Relaxed structures from a DFT study of these cases:
- N on Si's site with added H near the interface of SiO2 on Si(001)
- N on Si's site near the interface of SiO2 on Si(001)

They can include metastable forms and reference structures, such as a clean host or a free molecule. Learned potentials proposed many of the starting structures, and made any amorphous part.

A periodic cell (H7O86Si166, charge +1), relaxed in r2SCAN:
259
Lattice="12.1738 0 0 0 12.1738 0 -0.3008 0.1299 29.8115" pbc="T T T"
O 5.98 6.078 0.099
Si 9.368 11.261 0.1
O 3.82 1.403 0.209
Si 2.471 8.961 0.392
Si 2.27 0.938 0.526
O 10.419 10.09 0.459
Si 4.491 5.56 0.63
Si 11.737 7.688 0.62
Si 7.121 10.581 0.613
Si 5.299 1.935 0.691
Si 11.915 3.92 0.72
Si 7.469 6.627 0.658
Si 9.568 3.288 0.88
O 9.894 0.297 1.026
Si 2.334 10.998 1.665
Si 3.524 7.35 1.812
Si 6.121 0.091 1.916
Si 1.124 2.448 1.939
Si 7.206 8.602 1.914
Si 10.913 9.445 1.906
Si 8.42 4.973 2.022
Si 12.111 5.879 1.972
Si 4.83 3.747 2.067
Si 9.67 1.404 2.212
Si 0.522 10.444 3.139
Si 4.179 11.574 3.137
Si 1.772 6.653 3.249
Si 5.326 8.028 3.223
Si 2.924 3.153 3.309
Si 9.041 9.114 3.311
Si 7.81 0.702 3.426
Si 11.591 1.798 3.439
Si 6.653 4.296 3.404
Si 10.253 5.57 3.37
Si 1.144 8.582 4.509
Si 3.552 1.234 4.556
Si 5.982 6.195 4.619
Si 4.756 9.817 4.62
Si 10.881 3.696 4.677
Si 2.37 4.93 4.718
Si 9.653 7.364 4.735
Si 8.445 10.975 4.662
Si -0.04 12.127 4.713
Si 7.208 2.492 4.785
Si 1.786 0.621 6.012
Si 5.336 1.845 6.018
Si 0.518 4.314 6.037
Si 4.205 5.542 6.036
Si 7.787 6.774 6.026
Si 11.529 8.032 5.967
Si 2.935 9.171 5.965
Si 6.596 10.385 6.003
Si 10.266 11.577 6.035
Si 9.08 3.079 6.065
Si -0.028 6.205 7.319
Si 5.985 0.031 7.377
Si 9.663 1.238 7.398
Si 1.159 2.47 7.369
Si 4.779 3.687 7.378
Si 8.372 4.912 7.359
Si 3.569 7.365 7.375
Si 7.198 8.578 7.406
Si 10.884 9.781 7.412
Si 2.366 10.977 7.378
Si 10.169 5.839 8.524
Si 7.819 0.649 8.735
Si 11.528 1.783 8.727
Si 2.97 3.078 8.746
Si 6.59 4.289 8.77
Si 1.758 6.735 8.757
Si 5.387 7.952 8.769
Si 9.033 9.192 8.761
Si 0.546 10.382 8.754
Si 4.177 11.578 8.752
H 10.805 4.652 9.381
Si 3.571 1.246 10.101
Si 7.225 2.465 10.11
Si 2.381 4.896 10.111
Si 5.979 6.109 10.139
Si 1.137 8.552 10.103
Si 4.789 9.774 10.125
Si 8.432 11.023 10.114
Si -0.051 12.187 10.144
Si 9.614 7.384 10.172
Si 11.005 3.397 10.339
Si 1.766 0.652 11.503
Si 5.395 1.849 11.461
Si 9.016 3.085 11.522
Si 4.17 5.5 11.534
Si 7.802 6.682 11.523
Si 11.498 7.927 11.47
Si 2.959 9.139 11.458
Si 6.612 10.4 11.474
Si 10.264 11.618 11.472
Si 0.644 4.261 11.557
Si -0.034 6.102 12.838
Si 7.19 8.556 12.808
Si 10.838 9.761 12.791
Si 2.345 10.955 12.793
Si 6.002 12.225 12.844
Si 9.69 1.277 12.86
Si 4.814 3.642 12.865
Si 8.451 4.882 12.948
Si 3.536 7.351 12.872
Si 1.226 2.451 12.953
Si 8.995 9.194 14.142
Si 0.507 10.324 14.111
Si 7.829 0.741 14.189
Si 11.506 1.901 14.245
Si 10.363 5.511 14.218
Si 5.377 7.981 14.188
Si 4.152 11.552 14.156
Si 3.083 3.007 14.332
Si 6.581 4.229 14.302
Si 1.745 6.698 14.273
Si -0.092 12.149 15.445
Si 5.981 6.168 15.514
Si 9.727 7.403 15.464
Si 8.377 11.06 15.461
Si 2.516 4.893 15.627
Si 1.056 8.547 15.584
Si 4.784 9.784 15.578
Si 3.612 1.095 15.663
Si 10.933 3.712 15.666
Si 7.158 2.391 15.771
Si 7.949 6.591 16.678
Si 10.285 11.441 16.75
Si 1.784 0.106 16.835
Si 2.837 9.354 16.846
Si 6.453 10.926 16.809
Si 8.897 3.551 16.914
Si 11.257 8.464 16.918
Si 5.556 1.047 17.032
Si 0.695 4.329 16.954
Si 4.314 5.575 17.045
O 8.293 5.06 17.145
O 10.738 9.96 17.28
O 2.328 10.822 17.346
O 0.414 5.794 17.608
H 4.806 4.344 17.733
H 10.036 0.159 17.913
O 7.855 7.623 17.935
O 1.265 0.775 18.222
O 1.048 3.36 18.218
O 3.071 8.421 18.184
O 6.905 10.16 18.199
O 9.24 3.099 18.448
O 11.354 7.845 18.423
Si 4.15 7.303 18.683
Si 7.04 8.676 18.844
Si 11.723 6.343 18.861
O 10.385 5.46 18.983
O 5.543 8.083 18.977
Si 1.593 2.101 19.073
Si 4.617 1.354 19.229
O 3.206 2.197 19.245
Si 9.684 4.15 19.616
O 4.338 12.024 19.81
O 5.628 2.151 20.212
O 0.433 6.318 20.19
O 3.721 6.718 20.156
O 7.844 8.81 20.232
O 8.412 4.65 20.446
O 0.804 1.985 20.478
O 10.782 3.424 20.511
H 2.143 11.012 20.59
O 6.074 5.72 20.804
O 10.601 0.878 21.14
O 8.011 1.48 21.069
H 2.424 7.956 21.119
O 8.724 11.152 21.122
Si 3.473 11.392 21.06
Si 11.548 2.201 21.206
Si 4.714 6.357 21.412
Si 6.568 2.038 21.526
Si 7.279 4.934 21.538
Si 8.135 9.708 21.55
Si 9.117 0.448 21.647
Si 0.55 6.933 21.679
O 4.221 10.098 21.678
O 1.728 8.031 21.78
O 6.748 3.525 22.139
O 11.329 7.642 22.061
O 3.363 0.357 22.207
O 5.08 7.706 22.21
O 4.009 5.247 22.344
O 6.734 9.834 22.334
O 9.215 9.048 22.53
O 5.88 1.077 22.644
Si 5.247 9.267 22.597
O 11.781 2.65 22.74
O 0.79 5.663 22.651
O 7.786 5.858 22.768
Si 4.352 1.138 23.214
O 3.913 2.687 23.174
O 9.976 4.58 23.204
Si 10.408 8.24 23.231
O 9.026 0.543 23.261
Si 3.882 4.23 23.598
Si 11 3.517 23.865
Si 8.964 5.661 23.863
O 9.75 7.046 24.116
Si 1.081 5.3 24.19
O 11.309 9.151 24.229
O 4.984 9.437 24.195
O 2.461 4.491 24.308
O 11.292 0.24 24.462
Si 9.843 0.94 24.588
O 4.257 0.453 24.685
O 5.05 4.509 24.693
O 10.089 2.528 24.758
O -0.092 4.326 24.753
O 1.147 6.666 25.035
O 1.701 12.004 24.957
O 4.814 7.055 25.13
O 8.39 5.117 25.263
Si 5.441 8.51 25.447
O 7.069 8.496 25.595
Si 0.223 12.166 25.6
Si 11.19 9.387 25.837
Si 3.091 12.283 25.755
O 9.048 0.45 25.885
Si 4.952 5.625 25.863
O 9.595 9.439 26.092
O -0.235 10.76 26.303
Si 1.122 7.382 26.48
O 2.267 8.527 26.501
O 0.315 1.329 26.556
O 11.869 8.143 26.644
Si 8.079 9.268 26.608
O 2.914 1.403 26.726
Si 7.753 5.075 26.738
O 3.313 11.013 26.727
O 3.681 5.268 26.775
O 6.286 5.75 26.758
O 7.455 10.75 26.82
O 4.827 8.979 26.877
O 7.463 3.551 27.176
Si 3.331 9.486 27.246
Si 8.27 12.1 27.174
Si 1.559 1.939 27.443
O 1.751 3.559 27.609
O 1.386 6.219 27.6
O 7.256 1.033 27.756
Si 2.477 5.015 27.809
O 8.74 5.867 27.759
O 8.177 8.471 28.012
Si 7.284 2.517 28.392
O 9.325 11.753 28.353
Si 8.746 7.152 28.776
O 3.031 9.391 28.84
O 1.272 1.226 28.876
H -0.155 4.291 29.125
O 5.896 2.628 29.24
H 6.025 10.498 29.187
O 8.562 2.788 29.342
O 3.157 5.154 29.28
O 10.274 7.422 29.318
O 0.674 8.47 29.808

A periodic cell (H7O86Si166, charge +1), relaxed in r2SCAN:
259
Lattice="12.1738 0 0 0 12.1738 0 -0.3008 0.1299 29.8115" pbc="T T T"
O 0.964 8.325 -0.003
O 5.965 6.062 0.093
Si 9.349 11.232 0.084
O 3.813 1.379 0.208
Si 2.46 8.947 0.391
Si 2.261 0.919 0.525
O 10.417 10.087 0.477
Si 4.477 5.543 0.626
Si 11.725 7.673 0.618
Si 7.104 10.552 0.606
Si 5.292 1.914 0.686
Si 11.905 3.902 0.72
Si 7.453 6.611 0.652
Si 9.557 3.28 0.88
O 9.843 0.302 0.979
Si 2.322 10.978 1.671
Si 3.517 7.335 1.811
Si 6.113 0.067 1.91
Si 1.116 2.429 1.937
Si 7.191 8.581 1.915
Si 10.904 9.424 1.916
Si 8.404 4.961 2.019
Si 12.099 5.862 1.968
Si 4.82 3.729 2.06
Si 9.648 1.379 2.193
Si 4.172 11.555 3.136
Si 1.763 6.633 3.24
Si 5.318 8.004 3.231
Si 0.515 10.414 3.156
Si 2.919 3.132 3.307
Si 9.025 9.093 3.311
Si 7.799 0.676 3.423
Si 11.575 1.747 3.413
Si 6.64 4.276 3.402
Si 10.241 5.546 3.365
Si 1.138 8.543 4.524
Si 3.544 1.214 4.556
Si 10.838 3.639 4.641
Si 5.983 6.172 4.63
Si 4.754 9.801 4.62
Si 2.363 4.918 4.708
Si 9.624 7.334 4.734
Si 8.438 10.954 4.665
Si -0.049 12.101 4.721
Si 7.193 2.468 4.777
Si 1.779 0.609 6.015
Si 5.326 1.823 6.017
Si 0.502 4.232 5.973
Si 4.2 5.51 6.037
Si 11.497 8.021 5.971
Si 2.929 9.169 5.968
Si 6.593 10.367 6.011
Si 10.258 11.553 6.042
Si 9.051 3.054 6.069
Si 7.786 6.73 6.056
Si 11.795 6.032 7.162
Si 9.663 1.22 7.399
Si 1.132 2.445 7.38
Si 4.771 3.662 7.383
Si 8.379 4.878 7.398
Si 3.638 7.376 7.352
Si 7.221 8.563 7.407
Si 10.876 9.763 7.433
Si 2.365 10.973 7.385
Si 5.986 12.191 7.382
H 0.871 6.185 8.13
Si 7.82 0.634 8.74
Si 11.485 1.845 8.748
Si 2.957 3.074 8.741
Si 6.578 4.256 8.772
Si 10.187 5.49 8.774
Si 5.427 7.948 8.79
Si 9.044 9.149 8.782
Si 0.538 10.405 8.755
Si 4.177 11.574 8.757
Si 2.051 6.823 8.975
Si -0.073 0.052 10.132
Si 3.565 1.245 10.104
Si 7.237 2.452 10.127
Si 10.905 3.679 10.115
Si 6.002 6.088 10.149
Si 9.636 7.313 10.146
Si 4.795 9.772 10.132
Si 8.436 10.999 10.114
Si 2.434 4.854 10.194
Si 1.118 8.603 10.152
Si 1.75 0.66 11.495
Si 5.397 1.841 11.463
Si 9.067 3.101 11.482
Si 0.567 4.282 11.494
Si 7.824 6.675 11.531
Si 11.475 7.913 11.484
Si 2.974 9.15 11.484
Si 6.618 10.395 11.482
Si 10.26 11.623 11.47
Si 4.221 5.488 11.583
Si 9.686 1.295 12.838
Si -0.026 6.1 12.84
Si 7.192 8.547 12.809
Si 10.832 9.765 12.785
Si 2.34 10.973 12.8
Si 6.001 12.222 12.848
Si 1.192 2.481 12.908
Si 4.834 3.62 12.893
Si 8.456 4.86 12.94
Si 3.543 7.347 12.889
Si 8.994 9.194 14.142
Si 0.503 10.321 14.108
Si 7.835 0.748 14.179
Si 11.502 1.902 14.229
Si 10.361 5.509 14.212
Si 5.385 7.978 14.199
Si 4.15 11.555 14.161
Si 3.056 3.009 14.31
Si 6.599 4.219 14.317
Si 1.745 6.695 14.28
Si -0.095 12.152 15.434
Si 5.985 6.159 15.521
Si 9.726 7.4 15.46
Si 8.374 11.066 15.455
Si 2.514 4.887 15.628
Si 1.055 8.547 15.582
Si 4.781 9.784 15.58
Si 3.598 1.102 15.656
Si 10.934 3.709 15.658
Si 7.167 2.384 15.78
Si 7.952 6.587 16.682
Si 10.284 11.443 16.741
Si 1.777 0.106 16.83
Si 2.834 9.355 16.846
Si 6.45 10.929 16.806
Si 8.905 3.548 16.917
Si 11.255 8.465 16.913
Si 5.548 1.05 17.027
Si 0.689 4.326 16.953
Si 4.311 5.569 17.046
O 8.303 5.058 17.152
O 10.738 9.962 17.272
O 2.324 10.824 17.345
O 0.406 5.792 17.605
H 4.801 4.34 17.741
H 10.039 0.161 17.906
O 7.857 7.622 17.936
O 1.253 0.775 18.216
O 1.04 3.361 18.221
O 3.066 8.42 18.183
O 6.902 10.159 18.195
O 11.353 7.849 18.42
O 9.259 3.099 18.45
Si 4.144 7.301 18.68
Si 7.035 8.674 18.84
Si 11.724 6.347 18.86
O 10.386 5.468 19
O 5.538 8.079 18.97
Si 1.584 2.098 19.07
Si 4.609 1.35 19.225
O 3.197 2.19 19.245
Si 9.686 4.152 19.62
O 4.334 12.019 19.808
O 5.616 2.148 20.21
O 0.445 6.329 20.183
O 3.716 6.718 20.153
O 7.832 8.808 20.233
O 8.404 4.641 20.441
O 0.795 1.979 20.477
O 10.779 3.429 20.525
H 2.14 11.002 20.583
O 6.066 5.712 20.802
O 10.591 0.877 21.135
O 7.999 1.47 21.063
H 2.415 7.971 21.128
O 8.721 11.145 21.127
Si 3.468 11.384 21.055
Si 11.542 2.197 21.208
Si 4.708 6.352 21.408
Si 6.558 2.032 21.523
Si 7.272 4.926 21.534
Si 9.109 0.444 21.643
Si 8.126 9.702 21.552
Si 0.548 6.93 21.679
O 4.215 10.09 21.675
O 1.729 8.023 21.801
O 6.741 3.517 22.137
O 11.323 7.637 22.055
O 3.353 0.346 22.205
O 5.079 7.698 22.209
O 4.001 5.242 22.34
O 6.728 9.83 22.34
O 9.205 9.036 22.531
O 5.869 1.071 22.641
O 0.775 5.654 22.647
Si 5.24 9.259 22.596
O 11.776 2.636 22.746
O 7.781 5.849 22.765
Si 4.341 1.131 23.209
O 3.9 2.679 23.167
O 9.966 4.564 23.205
Si 10.401 8.229 23.227
O 9.017 0.546 23.257
Si 3.872 4.223 23.591
Si 10.994 3.505 23.867
Si 8.957 5.649 23.86
O 9.747 7.031 24.112
Si 1.072 5.293 24.186
O 11.3 9.14 24.227
O 4.971 9.425 24.194
O 2.451 4.486 24.303
O 11.281 0.225 24.46
Si 9.835 0.932 24.587
O 4.244 0.446 24.682
O 5.039 4.497 24.689
O 10.088 2.517 24.766
O -0.099 4.319 24.753
O 1.138 6.66 25.03
O 1.689 11.989 24.957
O 4.795 7.041 25.13
O 8.379 5.108 25.26
Si 5.426 8.495 25.445
O 7.054 8.474 25.592
Si 0.211 12.151 25.6
Si 11.176 9.373 25.833
Si 3.08 12.271 25.753
O 9.036 0.437 25.879
Si 4.938 5.61 25.86
O 9.58 9.423 26.084
O -0.249 10.746 26.303
Si 1.109 7.371 26.477
O 2.252 8.518 26.502
O 0.302 1.313 26.557
O 11.855 8.13 26.642
Si 8.064 9.252 26.6
O 2.902 1.391 26.725
Si 7.739 5.061 26.733
O 3.306 11.002 26.725
O 3.669 5.248 26.774
O 6.272 5.735 26.755
O 7.435 10.735 26.802
O 4.814 8.964 26.876
O 7.449 3.535 27.167
Si 3.319 9.475 27.244
Si 8.261 12.077 27.165
Si 1.546 1.924 27.442
O 1.735 3.544 27.61
O 1.373 6.205 27.594
O 7.262 1.015 27.765
Si 2.462 5 27.805
O 8.725 5.854 27.757
O 8.165 8.461 28.008
O 9.315 11.697 28.334
Si 7.279 2.504 28.388
Si 8.731 7.141 28.771
O 3.019 9.382 28.84
O 1.263 1.208 28.875
H -0.167 4.272 29.124
O 5.891 2.607 29.237
H 6.003 10.463 29.184
O 8.556 2.796 29.334
O 3.14 5.141 29.278
O 10.257 7.413 29.318

A periodic cell (H7O86Si166, charge +1), relaxed in r2SCAN:
259
Lattice="12.1738 0 0 0 12.1738 0 -0.3008 0.1299 29.8115" pbc="T T T"
O 0.987 8.32 -0.002
O 5.988 6.063 0.098
Si 9.378 11.237 0.094
O 3.829 1.38 0.208
Si 2.481 8.945 0.395
Si 2.278 0.916 0.526
O 10.434 10.075 0.468
Si 4.499 5.545 0.628
Si 11.747 7.668 0.619
Si 7.132 10.55 0.607
Si 5.309 1.912 0.684
Si 11.925 3.899 0.72
Si 7.478 6.609 0.658
Si 9.576 3.272 0.88
O 9.896 0.287 1.006
Si 2.339 10.975 1.673
Si 3.537 7.334 1.817
Si 6.128 0.06 1.902
Si 1.133 2.425 1.937
Si 7.219 8.579 1.92
Si 10.925 9.422 1.911
Si 8.43 4.956 2.022
Si 12.122 5.859 1.971
Si 4.843 3.727 2.057
Si 9.676 1.381 2.204
Si 4.191 11.551 3.135
Si 1.782 6.635 3.25
Si 5.343 8.004 3.233
Si 0.529 10.412 3.153
Si 2.942 3.127 3.298
Si 9.054 9.086 3.317
Si 7.816 0.666 3.411
Si 11.599 1.768 3.433
Si 6.661 4.277 3.4
Si 10.265 5.545 3.37
Si 1.142 8.546 4.533
Si 3.562 1.211 4.552
Si 6.007 6.173 4.635
Si 4.766 9.797 4.622
Si 10.894 3.667 4.67
Si 2.398 4.908 4.7
Si 9.668 7.335 4.741
Si 8.454 10.949 4.661
Si -0.033 12.101 4.716
Si 7.205 2.456 4.758
Si 1.797 0.599 6.009
Si 5.343 1.827 6.016
Si 9.076 3.025 6.031
Si 0.557 4.273 6.012
Si 4.219 5.525 6.037
Si 7.82 6.739 6.047
Si 11.528 7.973 6.002
Si 2.944 9.153 5.968
Si 6.607 10.364 6.007
Si 10.273 11.545 6.037
Si 8.397 4.85 7.345
Si 0.004 6.134 7.334
Si 9.68 1.213 7.394
Si 1.167 2.442 7.364
Si 4.791 3.673 7.38
Si 3.58 7.352 7.374
Si 7.205 8.552 7.412
Si 10.902 9.753 7.42
Si 2.375 10.961 7.378
Si 5.994 12.191 7.378
Si 10.386 5.22 8.519
Si 7.822 0.662 8.731
Si 11.52 1.817 8.733
Si 2.973 3.073 8.742
Si 6.607 4.274 8.77
Si 1.778 6.719 8.761
Si 5.39 7.949 8.774
Si 9.026 9.227 8.758
Si 0.55 10.391 8.758
Si 4.182 11.575 8.752
H 9.812 6.401 9.399
Si 3.572 1.245 10.1
Si 7.233 2.466 10.125
Si 10.932 3.621 10.141
Si 2.394 4.892 10.118
Si 5.99 6.106 10.133
Si 1.143 8.552 10.091
Si 4.789 9.774 10.127
Si 8.425 11.048 10.125
Si -0.056 12.21 10.131
Si 9.541 7.609 10.379
Si 1.758 0.664 11.495
Si 5.394 1.852 11.461
Si 9.056 3.111 11.48
Si 0.593 4.282 11.486
Si 4.182 5.499 11.536
Si 11.54 7.957 11.52
Si 2.956 9.142 11.46
Si 6.605 10.412 11.481
Si 10.266 11.643 11.471
Si 7.755 6.695 11.591
Si 9.687 1.311 12.844
Si -0.028 6.092 12.84
Si 7.163 8.588 12.848
Si 10.835 9.8 12.811
Si 2.339 10.967 12.788
Si 5.996 0.062 12.851
Si 1.196 2.485 12.911
Si 4.814 3.643 12.868
Si 8.456 4.868 12.95
Si 3.536 7.352 12.871
Si 0.513 10.342 14.125
Si 7.833 0.757 14.181
Si 11.503 1.917 14.232
Si 10.361 5.519 14.219
Si 5.354 7.991 14.214
Si 8.992 9.209 14.156
Si 4.143 11.56 14.157
Si 3.058 3.017 14.308
Si 6.581 4.23 14.304
Si 1.745 6.701 14.274
Si -0.096 12.172 15.447
Si 5.98 6.169 15.519
Si 9.725 7.411 15.465
Si 8.375 11.082 15.466
Si 2.514 4.895 15.625
Si 1.055 8.552 15.584
Si 4.769 9.8 15.591
Si 3.597 1.108 15.653
Si 10.933 3.719 15.665
Si 7.158 2.397 15.773
Si 7.947 6.598 16.68
Si 1.777 0.119 16.838
Si 6.447 10.94 16.81
Si 10.286 11.454 16.753
Si 8.898 3.559 16.915
Si 11.257 8.473 16.918
Si 2.827 9.365 16.856
Si 5.545 1.06 17.025
Si 0.693 4.337 16.955
Si 4.309 5.579 17.047
O 8.296 5.069 17.149
O 10.741 9.97 17.275
O 2.308 10.832 17.352
O 0.411 5.804 17.604
H 4.798 4.348 17.74
H 10.043 0.166 17.922
O 7.852 7.634 17.933
O 1.263 0.79 18.225
O 1.048 3.374 18.223
O 3.063 8.429 18.191
O 6.9 10.17 18.199
O 9.248 3.106 18.448
O 11.352 7.855 18.423
Si 4.144 7.31 18.684
Si 7.034 8.685 18.843
Si 11.726 6.352 18.861
O 10.389 5.468 18.99
O 5.538 8.09 18.973
Si 1.594 2.114 19.077
Si 4.615 1.359 19.227
O 3.207 2.207 19.25
Si 9.686 4.156 19.617
O 4.335 12.029 19.807
O 5.631 2.151 20.208
O 0.443 6.328 20.185
O 3.72 6.723 20.157
O 7.838 8.816 20.231
O 8.411 4.653 20.443
O 0.806 1.996 20.482
O 10.781 3.43 20.517
H 2.146 11.007 20.591
O 6.073 5.721 20.802
O 10.604 0.881 21.137
O 8.014 1.481 21.069
H 2.422 7.97 21.127
O 8.728 11.153 21.124
Si 3.474 11.392 21.058
Si 11.549 2.205 21.208
Si 4.714 6.359 21.412
Si 6.57 2.038 21.523
Si 7.278 4.934 21.536
Si 9.121 0.45 21.646
Si 8.136 9.71 21.551
Si 0.553 6.934 21.679
O 4.226 10.1 21.678
O 1.729 8.033 21.791
O 6.748 3.525 22.136
O 11.328 7.636 22.057
O 3.363 0.356 22.207
O 5.084 7.707 22.209
O 4.01 5.248 22.343
O 6.738 9.836 22.339
O 9.216 9.044 22.528
O 5.881 1.075 22.64
O 0.79 5.66 22.648
Si 5.25 9.267 22.599
O 11.781 2.649 22.744
O 7.786 5.857 22.767
Si 4.354 1.137 23.212
O 3.915 2.685 23.17
O 9.974 4.574 23.206
Si 10.408 8.236 23.229
O 9.032 0.546 23.261
Si 3.884 4.228 23.596
Si 11.001 3.515 23.869
Si 8.963 5.658 23.862
O 9.75 7.042 24.114
Si 1.084 5.298 24.187
O 11.312 9.145 24.225
O 4.987 9.432 24.197
O 2.461 4.486 24.304
O 11.301 0.237 24.457
Si 9.852 0.936 24.588
O 4.261 0.449 24.683
O 5.052 4.503 24.69
O 10.096 2.523 24.765
O -0.091 4.328 24.754
O 1.154 6.664 25.031
O 1.708 11.994 24.957
O 4.816 7.047 25.131
O 8.388 5.113 25.261
Si 5.444 8.501 25.448
O 7.072 8.482 25.594
Si 0.229 12.158 25.598
Si 11.194 9.379 25.833
Si 3.098 12.274 25.755
O 9.062 0.435 25.883
Si 4.954 5.617 25.863
O 9.599 9.426 26.088
O -0.233 10.753 26.299
Si 1.127 7.375 26.479
O 2.272 8.52 26.504
O 0.321 1.32 26.556
O 11.874 8.137 26.641
Si 8.084 9.254 26.605
O 2.921 1.394 26.726
Si 7.754 5.065 26.737
O 3.322 11.005 26.726
O 3.682 5.257 26.772
O 6.286 5.738 26.76
O 7.459 10.737 26.812
O 4.833 8.97 26.879
O 7.468 3.539 27.171
Si 3.338 9.478 27.248
Si 8.282 12.082 27.17
Si 1.565 1.927 27.444
O 1.755 3.547 27.613
O 1.387 6.208 27.595
O 7.275 1.018 27.756
Si 2.479 5.005 27.808
O 8.744 5.855 27.757
O 8.185 8.459 28.011
O 9.336 11.719 28.345
Si 7.295 2.503 28.388
Si 8.753 7.14 28.775
O 3.039 9.383 28.842
O 1.28 1.207 28.875
H -0.148 4.269 29.124
O 5.905 2.606 29.233
H 6.042 10.453 29.18
O 8.571 2.783 29.338
O 3.161 5.148 29.278
O 10.282 7.408 29.317
